Relaxed crystal structures

Ba4Ga10Sn13 (I-43m), relaxed in r2SCAN:
{"group": "I-43m", "cell": {"a": 11.561}, "sites": [["Ba", "8c", 0.1817, 0.1817, 0.1817], ["Ga", "8c", 0.3651, 0.3651, 0.3651], ["Ga", "12d", 0.25, 0.5, 0], ["Sn", "2a", 0, 0, 0], ["Sn", "24g", 0.4111, 0.4111, 0.143]]}

Ba4In10Sn13 (I-43m), relaxed in r2SCAN:
{"group": "I-43m", "cell": {"a": 12.136}, "sites": [["Ba", "8c", 0.1807, 0.1807, 0.1807], ["In", "8c", 0.3655, 0.3655, 0.3655], ["In", "12d", 0.25, 0.5, 0], ["Sn", "2a", 0, 0, 0], ["Sn", "24g", 0.4158, 0.4158, 0.1453]]}

Ba2In5Sn12 (Fd-3m), relaxed in r2SCAN:
{"group": "Fd-3m", "origin": 2, "cell": {"a": 17.723}, "sites": [["Ba", "16c", 0, 0, 0], ["In", "8a", 0.125, 0.125, 0.125], ["In", "32e", 0.217, 0.217, 0.217], ["Sn", "96g", 0.183, 0.183, 0.3702]]}
